Relaxed structures from a DFT study of these cases:
- an O vacancy with added N near the interface of amorphous Al2O3 on amorphous InGaZnO4
- an O vacancy near the interface of amorphous Al2O3 on amorphous InGaZnO4

They can include metastable forms and reference structures, such as a clean host or a free molecule. Learned potentials proposed many of the starting structures, and made any amorphous part.

A periodic cell (Al52Ga20In20NO157Zn20, charge +3, net moment 2 μB), relaxed in r2SCAN:
270
Lattice="11 0 0 0 11 0 0 0 25.6374" pbc="T T T"
Ga 8.3 3.755 0.078
O 0.363 9.978 0.231
O 7.645 9.465 0.252
In 2.633 4 0.505
O 5.769 7.176 0.616
Zn 3.568 0.607 0.757
Zn 6.793 0.045 0.867
Ga 5.736 5.305 1.108
O 9.056 5.266 1.104
In 3.675 7.579 1.097
In 9.494 9.176 1.131
O 5.886 3.252 1.191
O 1.504 7.788 1.163
In 0.091 6.213 1.288
O 3.889 5.434 1.35
Zn 0.067 2.961 1.594
O 9.106 3.071 1.627
O 3.411 9.86 1.628
O 0.274 1.045 1.677
O 3.06 2.273 1.678
Zn 1.535 9.715 1.832
O 0.941 4.504 2.268
O 5.716 0.375 2.403
Ga 5.875 2.187 2.627
O 9.697 7.551 2.562
O 8.796 10.623 2.573
O 6.447 5.61 2.881
Zn 8.466 5.884 2.973
Ga 10.391 0.37 3.128
O 4.399 7.775 3.112
Ga 2.923 2.115 3.486
O 0.429 9.783 3.466
In 4.359 9.968 3.531
Zn 8.919 2.957 3.588
O 1.102 6.75 3.704
O 7.248 2.103 3.837
O 4.668 2.779 3.926
Zn 5.004 4.81 4.018
Ga 10.801 8.021 3.988
Ga 1.338 4.897 4.052
O 2.981 0.445 4.198
O 9.354 4.669 4.261
Zn 2.928 7.182 4.256
In 6.118 7.44 4.31
In 7.548 0.044 4.389
O 10.124 1.601 4.423
O 1.719 3.049 4.451
O 6.145 9.515 4.505
O 3.216 5.265 4.639
O 8.003 7.023 5.013
Zn 1.641 10.262 4.971
O 3.014 8.906 5.112
Ga 5.724 2.521 5.57
O 6.195 4.319 5.559
Zn 0.142 2.774 5.671
O 10.749 8.195 5.785
O 8.899 10.267 5.787
O 0.8 4.886 5.933
In 8.282 5.096 5.959
O 6.674 1.073 6.101
O 5.139 6.871 6.119
In 2.762 4.102 6.426
O 4.135 2.415 6.619
In 8.72 8.332 6.626
Zn 0.293 6.534 6.717
O 0.978 10.788 6.719
In 3.966 8.347 6.9
Zn 2.774 0.933 7.018
O 9.715 2.556 7.139
In 9.9 0.421 7.184
O 1.501 2.538 7.194
O 4.23 10.437 7.323
Zn 5.66 5.423 7.366
O 9.416 6.375 7.371
O 1.856 7.609 7.512
O 6.988 8.893 7.741
Ga 0.894 9.19 7.674
O 7.452 4.501 7.8
In 6.364 10.918 7.775
O 3.997 4.567 8.133
O 10.152 9.12 8.341
O 8.303 0.457 8.594
In 8.017 2.643 8.568
Ga 4.307 2.724 8.587
O 5.997 1.973 8.73
In 0.203 3.098 8.737
Zn 8.54 5.63 8.992
O 4.185 8.34 9.04
O 3.256 1.169 9.064
O 1.935 9.735 9.23
Ga 3.84 10.246 9.206
O 10.801 1.075 9.334
O 5.907 6.129 9.287
Zn 2.247 7.678 9.509
O 9.476 3.968 9.637
In 6.272 8.192 9.554
Zn 1.528 0.503 9.884
O 1.679 3.953 9.926
Ga 9.924 8.124 9.911
O 5.601 10.437 9.958
O 0.377 7.057 10.132
O 8.279 7.245 10.087
Ga 4.547 5.266 10.168
O 4.374 3.401 10.47
In 9.252 0.327 10.566
Zn 5.951 1.494 10.632
O 3.048 6.367 10.713
O 7.889 1.933 10.79
Ga 2.696 2.993 11.206
O 9.739 9.427 11.242
In 1.049 5.473 11.29
O 2.027 1.325 11.531
In 9.213 3.264 11.68
Zn 7.364 6.567 11.765
O 3.353 9.263 11.762
O 5.257 5.854 11.937
Ga 4.167 7.465 11.895
O 5.919 8.35 11.936
O 0.125 3.577 12.084
Zn 5.048 10.233 12.126
O 4.931 1.147 12.207
O 7.987 4.822 12.243
O 10.029 0.965 12.539
O 2.57 4.071 12.742
Ga 0.864 1.064 12.892
Ga 9.808 8.856 13.007
O 8.274 7.767 13.192
O 0.511 5.663 13.31
Ga 2.297 9.069 13.296
Zn 4.146 4.992 13.351
O 0.547 8.242 13.369
O 3.287 7.316 13.488
O 7.448 1.657 13.697
Ga 5.531 1.935 13.681
Al 0.93 3.965 13.671
Al 7.254 4.343 13.723
O 5.62 3.74 13.775
Ga 6.657 8.432 13.779
O 1.484 10.666 13.889
O 6.186 10.17 14.013
N 8.226 2.732 14.081
O 0.927 2.278 14.216
Al 0.647 6.863 14.526
O 9.529 9.882 14.513
In 9.408 0.95 14.728
O 7.331 5.611 14.917
O 3.104 9.233 15.095
O 4.117 5.679 15.299
Al 3.624 7.52 15.307
O 5.727 7.609 15.263
O 5.245 1.4 15.436
O 0.896 4.324 15.534
O 10.192 7.126 15.485
Al 6.194 10.893 15.622
O 1.97 6.763 15.656
Al 1.895 10.397 15.655
O 3.079 3.321 15.854
Al 5.769 5.749 15.878
Al 8.62 6.411 15.929
Al 9.861 8.871 15.94
Al 1.328 2.528 15.976
Al 2.508 5.035 16.015
O 7.842 0.244 16.201
O 10.425 2.035 16.285
O 8.226 8.173 16.319
O 2.066 0.97 16.371
O 0.42 9.613 16.417
Al 4.564 2.708 16.495
O 5.684 4.104 16.738
O 5.566 9.733 16.796
O 8.832 4.914 16.883
Al 6.568 8.221 16.945
Al 9.478 3.283 17.011
O 7.829 2.661 17.35
O 3.993 7.645 17.279
O 6.706 6.334 17.366
Al 7.187 4.295 17.633
O 2.712 10.115 17.711
Al 7.836 0.974 17.818
O 2.579 5.204 17.802
Al 4.212 9.306 17.842
O 4.206 1.892 18.003
O 1.373 2.638 18.073
Al 0.972 9.515 18.142
Al 2.55 0.989 18.178
Al 2.818 6.854 18.35
O 1.387 7.826 18.521
O 6.42 0.422 18.693
O 9.338 0.711 18.732
O 9.984 3.328 18.696
O 6.843 8.46 18.718
O 10.261 9.005 18.715
Al 1.394 4.302 18.753
O 0.881 0.208 18.882
Al 10.863 1.777 18.893
O 0.14 5.523 18.957
Al 7.272 6.742 19.144
O 7.502 4.682 19.336
O 9.017 6.684 19.272
Al 10.761 7.304 19.285
Al 9.47 4.909 19.45
Al 5.05 1.41 19.528
O 4.602 9.283 19.628
Al 9.518 10.235 19.72
Al 6.411 9.9 19.841
O 3.312 0.762 19.961
O 3.537 6.693 19.962
O 6.013 6.344 20.336
O 5.96 2.752 20.434
O 2.072 4.189 20.396
O 0.515 1.919 20.574
O 8.022 10.165 20.558
Al 1.046 0.167 20.788
Al 6.16 4.582 20.794
Al 4.921 7.718 20.756
O 2.028 9.655 20.823
O 5.592 0.285 20.961
O 0.158 7.356 21.011
Al 3.745 10.289 21.041
Al 3.065 5.472 21.14
O 10.469 10.415 21.143
O 9.765 4.68 21.171
O 6.284 8.719 21.455
Al 1.43 2.994 21.567
O 4.467 4.537 21.693
Al 6.56 1.629 21.765
Al 1.666 8.132 21.8
Al 0.172 5.756 21.959
O 3.71 8.366 21.974
O 8.239 2.183 22.239
O 1.972 6.327 22.199
Al 7.662 9.533 22.17
O 7.193 4.768 22.301
Al 8.768 3.92 22.407
O 2.801 2.392 22.521
O 1.095 0.391 22.595
O 0.674 4.059 22.685
O 3.904 10.873 22.837
Al 10.664 10.208 22.915
Al 4.217 3.323 22.96
O 9.131 9.032 23.017
O 7.127 0.047 23.125
O 5.638 2.275 23.155
O 0.793 8.804 23.305
Al 2.54 0.837 23.376
O 10.198 6.04 23.372
O 5.108 6.511 23.472
Al 4.219 7.972 23.62
Al 6.625 5.768 23.677
Al 8.449 1.266 23.799
Al 5.402 10.846 23.792
Al 9.419 7.475 23.877
O 9.312 3.724 24.113
O 9.981 0.457 24.166
O 7.688 7.124 24.189
O 5.481 9.13 24.243
Al 0.073 4.166 24.322
O 4.133 3.47 24.712
O 2.918 8.11 24.769
O 2.176 0.673 25.039
Al 5.748 2.611 25.084
O 6.699 4.636 25.077
Al 1.123 8.425 25.057
O 7.557 1.98 25.169
Al 6.663 8.197 25.188
O 5.252 0.789 25.298
O 0.476 2.679 25.285
O 1.092 5.218 25.316
O 10.308 7.731 25.391
Al 0.427 0.836 25.469

A periodic cell (Al52Ga20In20NO157Zn20, charge +1), relaxed in r2SCAN:
270
Lattice="11 0 0 0 11 0 0 0 25.6374" pbc="T T T"
O 7.616 9.506 0.276
O 0.314 9.937 0.258
Ga 8.306 3.766 0.356
In 2.604 3.978 0.539
Zn 6.937 0.265 0.715
O 5.73 7.186 0.651
Zn 3.637 0.562 0.751
Ga 5.722 5.314 1.123
O 8.992 5.354 1.092
In 3.615 7.545 1.114
In 9.452 9.127 1.133
O 5.933 3.27 1.212
In 10.982 6.163 1.215
O 1.431 7.737 1.159
O 3.868 5.415 1.366
O 9.102 2.679 1.63
O 3.391 9.801 1.607
O 3.136 2.246 1.664
Zn 0.006 2.9 1.688
O 0.447 0.981 1.771
Zn 1.518 9.678 1.849
O 0.943 4.481 2.225
O 5.711 0.36 2.258
Ga 5.832 2.146 2.612
O 9.707 7.548 2.574
O 8.846 10.58 2.603
O 6.431 5.596 2.904
Zn 8.478 5.826 2.953
O 4.392 7.742 3.118
Ga 10.426 0.342 3.151
Ga 2.912 2.072 3.459
Zn 8.876 2.886 3.541
O 0.462 9.748 3.505
In 4.404 9.939 3.468
O 1.129 6.725 3.738
O 7.18 2.062 3.867
O 4.647 2.751 3.927
Zn 5.018 4.767 4.04
Ga 1.355 4.87 4.018
Ga 10.825 7.995 3.99
O 3.025 0.403 4.158
O 9.328 4.589 4.26
Zn 2.951 7.151 4.296
In 6.132 7.406 4.3
In 7.592 0.012 4.389
O 1.686 3.005 4.399
O 6.187 9.486 4.429
O 10.093 1.54 4.473
O 3.221 5.217 4.636
O 8.006 6.977 5.037
Zn 1.699 10.241 4.97
O 3.057 8.885 5.124
Ga 5.739 2.46 5.548
O 6.2 4.266 5.581
Zn 0.111 2.788 5.657
O 10.758 8.158 5.793
O 8.911 10.222 5.802
O 0.801 4.845 5.904
In 8.291 5.044 5.973
O 6.67 1.006 6.101
O 5.139 6.837 6.108
In 2.763 4.052 6.413
O 4.139 2.367 6.61
In 8.729 8.291 6.638
Zn 0.308 6.492 6.705
O 0.995 10.763 6.703
In 3.993 8.325 6.911
Zn 2.769 0.907 7.037
O 9.7 2.566 7.145
In 9.909 0.429 7.153
O 1.485 2.513 7.18
O 4.241 10.412 7.339
Zn 5.662 5.388 7.373
O 9.44 6.33 7.378
O 1.864 7.579 7.503
Ga 0.891 9.159 7.645
O 6.974 8.86 7.728
O 7.458 4.494 7.83
In 6.377 10.898 7.8
O 3.99 4.53 8.108
O 10.155 9.095 8.324
O 8.321 0.438 8.578
In 8.03 2.641 8.617
Ga 4.316 2.7 8.584
O 6.003 1.95 8.739
In 0.199 3.084 8.749
Zn 8.59 5.59 9.024
O 4.18 8.318 9.048
O 3.262 1.144 9.064
O 1.931 9.709 9.218
Ga 3.843 10.221 9.219
O 10.824 1.042 9.282
O 5.868 6.113 9.283
Zn 2.233 7.658 9.499
In 6.267 8.162 9.548
O 9.501 3.947 9.689
Zn 1.533 0.48 9.884
O 1.703 3.933 9.904
Ga 9.92 8.117 9.896
O 5.612 10.405 9.966
O 0.358 7.032 10.11
O 8.272 7.248 10.053
Ga 4.529 5.255 10.192
In 9.28 0.329 10.543
O 4.375 3.387 10.461
Zn 5.98 1.491 10.656
O 3.012 6.359 10.713
O 7.912 1.93 10.752
Ga 2.699 2.982 11.208
O 9.734 9.415 11.217
In 1.011 5.442 11.262
O 2.047 1.306 11.522
In 9.181 3.214 11.843
Zn 7.416 6.638 11.783
O 3.377 9.266 11.755
O 5.192 5.832 11.947
Ga 4.151 7.442 11.907
O 5.931 8.312 11.954
O 0.147 3.582 12.059
Zn 5.065 10.239 12.132
O 4.962 1.155 12.226
O 7.965 4.902 12.2
O 10.09 0.888 12.482
O 2.587 4.047 12.749
Ga 0.886 1.054 12.891
Ga 9.828 8.928 13.003
O 8.302 7.83 13.211
O 0.53 5.672 13.305
Ga 2.324 9.085 13.302
Zn 4.187 4.904 13.363
O 0.556 8.274 13.36
O 3.267 7.354 13.5
O 7.514 1.593 13.6
Ga 5.686 1.915 13.684
Al 0.939 3.965 13.654
Al 7.337 4.341 13.717
O 5.694 3.733 13.801
Ga 6.662 8.439 13.789
N 8.411 2.829 13.934
O 1.539 10.679 13.897
O 6.177 10.169 14.025
O 0.928 2.28 14.205
Al 0.655 6.888 14.506
O 9.552 9.937 14.518
In 9.33 1.016 14.691
O 7.357 5.64 14.906
O 3.122 9.242 15.126
O 4.12 5.687 15.289
Al 3.622 7.523 15.312
O 5.729 7.617 15.266
O 5.262 1.409 15.438
O 0.89 4.322 15.531
O 10.201 7.16 15.471
Al 6.199 10.906 15.631
O 1.965 6.767 15.657
Al 1.917 10.413 15.665
O 3.084 3.336 15.842
Al 5.785 5.757 15.851
Al 8.634 6.441 15.918
Al 9.866 8.909 15.929
Al 1.325 2.53 15.962
Al 2.503 5.04 16.013
O 7.842 0.247 16.22
O 10.441 2.024 16.297
O 8.232 8.198 16.32
O 2.089 0.99 16.367
O 0.433 9.63 16.415
Al 4.579 2.723 16.468
O 5.696 4.122 16.724
O 5.562 9.738 16.798
O 8.842 4.954 16.894
Al 6.57 8.232 16.946
Al 9.487 3.308 16.952
O 3.975 7.65 17.286
O 7.848 2.692 17.355
O 6.698 6.354 17.36
Al 7.192 4.322 17.625
O 2.715 10.146 17.717
Al 7.842 1.004 17.816
O 2.556 5.211 17.803
Al 4.201 9.313 17.835
O 4.232 1.935 17.997
O 1.401 2.647 18.074
Al 0.97 9.55 18.139
Al 2.564 1.038 18.175
Al 2.788 6.864 18.347
O 1.381 7.87 18.531
O 10.043 3.378 18.631
O 6.424 0.452 18.678
O 9.335 0.748 18.746
Al 1.34 4.32 18.742
O 6.817 8.475 18.721
O 10.253 9.045 18.714
O 0.876 0.228 18.879
Al 10.866 1.798 18.859
O 0.126 5.592 18.897
Al 7.25 6.758 19.149
O 7.502 4.722 19.325
O 8.999 6.73 19.272
Al 10.745 7.349 19.285
Al 9.466 4.949 19.379
Al 5.082 1.473 19.527
O 4.573 9.306 19.628
Al 9.506 10.268 19.726
Al 6.388 9.93 19.832
O 3.292 0.844 19.943
O 3.487 6.711 19.967
O 5.979 6.362 20.334
O 1.992 4.226 20.412
O 6 2.778 20.466
O 8.001 10.183 20.546
O 0.493 1.936 20.556
Al 1.031 0.19 20.785
Al 6.165 4.603 20.826
Al 4.883 7.742 20.76
O 2.052 9.702 20.843
O 5.553 0.326 20.919
O 0.148 7.391 21.014
Al 3.759 10.401 20.996
O 9.814 4.678 21.072
Al 3.014 5.495 21.147
O 10.46 10.431 21.151
O 6.244 8.751 21.456
Al 1.381 3.005 21.574
O 4.429 4.567 21.678
Al 1.673 8.159 21.811
Al 6.614 1.64 21.851
Al 0.108 5.769 21.94
O 3.659 8.287 22.008
O 1.891 6.302 22.229
Al 7.613 9.607 22.176
O 8.278 2.338 22.285
O 7.208 4.874 22.321
Al 8.857 4.173 22.477
O 1.077 0.443 22.588
O 2.762 2.442 22.561
O 0.561 4.026 22.712
O 3.888 10.899 22.799
Al 10.636 10.255 22.933
O 7.004 0.098 23.023
Al 4.192 3.381 22.976
O 9.087 9.082 23.025
O 5.653 2.414 23.151
O 9.831 5.954 23.183
O 0.774 8.839 23.299
Al 2.531 0.847 23.381
O 5.044 6.46 23.553
Al 6.594 5.786 23.735
Al 4.179 7.936 23.653
Al 9.309 7.482 23.833
Al 5.376 10.836 23.773
Al 8.739 1.726 23.91
O 10.041 0.548 24.212
O 9.352 3.542 24.219
O 7.6 7.188 24.218
O 5.411 9.131 24.273
Al 0.13 3.965 24.392
O 4.11 3.517 24.732
O 2.862 8.07 24.78
O 2.205 0.56 25.039
Al 5.761 2.675 25.053
O 6.721 4.618 25.097
Al 1.076 8.405 25.052
O 5.222 0.847 25.222
O 7.535 1.962 25.206
Al 6.606 8.248 25.247
O 1.029 5.181 25.264
O 10.289 7.698 25.293
O 0.615 2.599 25.382
Al 0.494 0.769 25.552

A periodic cell (Al52Ga20In20NO157Zn20, charge +3), relaxed in r2SCAN:
270
Lattice="11 0 0 0 11 0 0 0 25.6374" pbc="T T T"
O 7.588 9.498 0.25
O 0.29 9.939 0.247
Ga 8.307 3.754 0.328
In 2.595 3.974 0.522
O 5.704 7.19 0.639
Zn 3.581 0.561 0.727
Zn 6.996 0.269 0.761
Ga 5.713 5.317 1.082
O 8.994 5.333 1.086
In 3.601 7.538 1.096
In 9.427 9.123 1.063
O 5.899 3.261 1.2
In 10.966 6.172 1.189
O 1.421 7.745 1.16
O 3.862 5.402 1.369
O 9.103 2.67 1.624
O 3.134 2.231 1.683
Zn 0.002 2.927 1.653
O 3.342 9.861 1.668
O 0.43 1.001 1.762
Zn 1.466 9.677 1.841
O 0.945 4.501 2.199
O 5.821 0.324 2.417
O 8.753 10.666 2.447
O 9.631 7.577 2.543
Ga 5.772 2.162 2.596
O 6.421 5.607 2.868
Zn 8.456 5.85 2.92
Ga 10.328 0.369 3.067
O 4.334 7.743 3.103
Ga 2.859 2.07 3.467
Zn 8.835 2.939 3.5
O 0.355 9.782 3.468
In 4.265 9.935 3.546
O 1.022 6.761 3.729
O 7.141 2.166 3.849
O 4.599 2.767 3.922
Zn 4.981 4.773 3.939
Ga 1.329 4.924 3.974
Ga 10.713 8.038 3.971
In 7.348 10.976 4.136
O 9.391 4.601 4.241
Zn 2.854 7.177 4.208
O 2.951 0.464 4.325
In 6.06 7.381 4.292
O 1.66 3.067 4.386
O 10.091 1.531 4.48
O 3.209 5.264 4.574
O 6.003 9.447 4.556
O 7.958 6.97 4.992
Zn 1.546 10.244 4.972
O 2.908 8.887 5.079
Ga 5.775 2.518 5.488
O 6.191 4.335 5.532
O 8.744 10.124 5.471
Zn 0.106 3.001 5.616
O 10.688 8.242 5.779
O 0.85 4.944 5.907
In 8.31 5.062 5.924
O 6.655 1.007 5.983
O 5.098 6.886 6.15
In 2.797 4.078 6.323
In 9.729 0.62 6.457
O 4.197 2.439 6.609
In 8.673 8.306 6.566
Zn 0.322 6.601 6.667
O 0.803 10.857 6.665
Zn 2.789 0.97 6.877
In 3.866 8.351 6.857
O 9.736 2.697 7.039
O 1.532 2.556 7.129
O 4.167 10.445 7.21
Zn 5.723 5.438 7.311
O 9.452 6.376 7.327
O 1.758 7.746 7.537
In 6.372 10.87 7.639
Ga 0.794 9.351 7.737
O 7.463 4.531 7.787
O 7.042 8.86 7.777
O 4 4.585 8.043
O 8.426 0.517 8.16
In 8.073 2.65 8.522
O 10.101 9.197 8.512
Ga 4.364 2.687 8.571
O 6.068 1.992 8.702
In 0.269 3.098 8.694
Zn 8.659 5.578 8.937
O 3.275 1.19 9.02
O 4.126 8.381 9.009
Ga 3.85 10.312 9.091
O 1.918 9.836 9.239
O 5.85 6.111 9.386
Zn 2.227 7.768 9.506
O 9.52 3.917 9.617
In 6.241 8.166 9.563
O 10.904 1.305 9.717
O 5.657 10.459 9.716
Ga 4.3 5.259 9.798
O 1.721 4.051 9.895
In 9.337 0.023 9.983
Zn 1.626 0.574 10.021
Ga 9.989 8.064 9.983
O 8.37 7.162 10.058
O 0.48 7.066 10.192
O 4.342 3.487 10.42
Zn 6.13 1.268 10.541
O 8.07 1.616 10.627
O 3.181 6.424 10.748
Ga 2.695 3.091 11.243
In 1.023 5.453 11.347
O 9.801 9.439 11.253
In 9.38 2.925 11.611
O 2.176 1.385 11.663
Zn 7.842 6.394 11.742
O 5.774 8.444 11.685
Ga 4.075 7.694 11.798
O 3.235 9.397 11.867
O 0.23 3.531 12.093
O 5.179 1.104 12.18
O 8.121 4.505 12.206
Zn 5.043 10.222 12.361
O 2.574 4.304 12.69
O 10.029 1.113 12.8
O 6.12 6.202 12.861
Ga 0.892 1.161 12.964
Ga 9.795 8.882 13.031
O 8.332 7.745 13.112
O 0.366 5.659 13.332
Zn 4.111 5.26 13.413
O 0.547 8.215 13.382
Ga 2.181 9.154 13.363
Al 6.98 4.716 13.544
O 3.52 7.233 13.463
O 5.452 3.815 13.644
Ga 6.526 7.994 13.638
Ga 5.492 2.04 13.653
Al 0.956 4.015 13.705
O 7.551 2.005 13.935
O 6.166 9.874 13.994
O 1.369 10.706 13.985
O 1.25 2.373 14.218
N 8.057 3.147 14.158
Al 0.597 6.837 14.561
O 9.515 9.798 14.58
In 9.379 0.842 14.789
O 7.364 5.578 15.058
O 3.064 9.211 15.059
Al 3.67 7.514 15.347
O 5.238 1.347 15.351
O 4.121 5.67 15.421
O 5.707 7.559 15.382
Al 6.139 10.766 15.532
O 0.901 4.357 15.572
O 1.994 6.762 15.584
O 10.19 7.094 15.565
Al 1.888 10.389 15.736
O 3.101 3.337 15.929
Al 1.386 2.552 15.99
Al 5.776 5.726 15.978
Al 8.624 6.381 16.042
Al 9.85 8.823 16.026
O 7.768 0.222 16.144
O 10.42 2.067 16.144
Al 2.518 5.046 16.069
O 2.072 0.978 16.399
O 8.229 8.136 16.421
Al 4.58 2.66 16.501
O 0.408 9.598 16.456
O 5.703 4.042 16.759
O 5.53 9.721 16.806
Al 9.498 3.278 16.974
O 8.859 4.921 17.034
Al 6.549 8.203 16.974
O 7.853 2.635 17.29
O 3.936 7.655 17.317
O 6.677 6.297 17.46
Al 7.19 4.255 17.678
O 2.689 10.104 17.691
Al 7.805 0.95 17.782
O 2.541 5.219 17.845
Al 4.193 9.304 17.88
O 4.226 1.845 18.003
O 1.362 2.631 18.078
Al 2.544 0.998 18.202
Al 0.951 9.506 18.181
Al 2.788 6.859 18.405
O 1.356 7.826 18.561
O 6.417 0.418 18.691
O 9.328 0.681 18.675
O 10.001 3.293 18.66
O 6.791 8.458 18.746
O 10.224 8.995 18.716
Al 1.336 4.304 18.765
O 0.868 0.198 18.892
Al 10.849 1.756 18.914
O 0.09 5.538 18.9
Al 7.232 6.745 19.193
O 8.973 6.686 19.311
Al 10.714 7.295 19.303
O 7.487 4.633 19.379
Al 9.433 4.895 19.384
Al 5.061 1.418 19.557
O 4.56 9.281 19.652
Al 9.482 10.23 19.721
Al 6.378 9.905 19.86
O 3.271 0.789 19.968
O 3.493 6.694 20.012
O 1.994 4.206 20.426
O 5.976 6.326 20.37
O 5.96 2.732 20.488
O 0.491 1.905 20.581
O 7.99 10.181 20.563
Al 1.03 0.157 20.797
Al 6.158 4.559 20.838
Al 4.891 7.712 20.794
O 2.022 9.657 20.83
O 5.544 0.28 20.942
O 0.126 7.351 21.026
Al 3.74 10.33 21.042
O 9.808 4.639 21.08
O 10.446 10.414 21.14
Al 3.016 5.468 21.18
O 6.254 8.721 21.47
Al 1.377 2.987 21.583
O 4.426 4.533 21.704
Al 1.647 8.129 21.811
Al 6.6 1.602 21.855
Al 0.099 5.736 21.946
O 3.66 8.329 22.008
O 1.89 6.295 22.242
Al 7.609 9.594 22.193
O 8.257 2.314 22.279
O 7.19 4.836 22.336
Al 8.837 4.14 22.473
O 1.067 0.399 22.594
O 2.748 2.412 22.565
O 0.57 4.018 22.715
O 3.885 10.89 22.833
Al 10.62 10.231 22.925
Al 4.184 3.333 22.981
O 9.085 9.063 23.029
O 7.016 0.087 23.052
O 5.628 2.339 23.178
O 9.829 5.917 23.2
O 0.761 8.817 23.295
Al 2.514 0.825 23.381
O 5.032 6.478 23.534
Al 6.575 5.78 23.721
Al 4.17 7.958 23.651
Al 9.301 7.454 23.82
Al 5.378 10.852 23.807
Al 8.707 1.691 23.899
O 10.025 0.536 24.21
O 9.339 3.517 24.214
O 7.591 7.174 24.21
O 5.399 9.138 24.273
Al 0.112 3.977 24.382
O 4.1 3.488 24.735
O 2.858 8.091 24.789
O 2.173 0.556 25.038
Al 1.067 8.404 25.041
Al 5.745 2.644 25.067
O 6.707 4.622 25.1
O 7.528 1.959 25.218
Al 6.588 8.239 25.226
O 5.232 0.817 25.303
O 1.025 5.188 25.254
O 10.285 7.683 25.28
O 0.611 2.609 25.373
Al 0.462 0.776 25.531
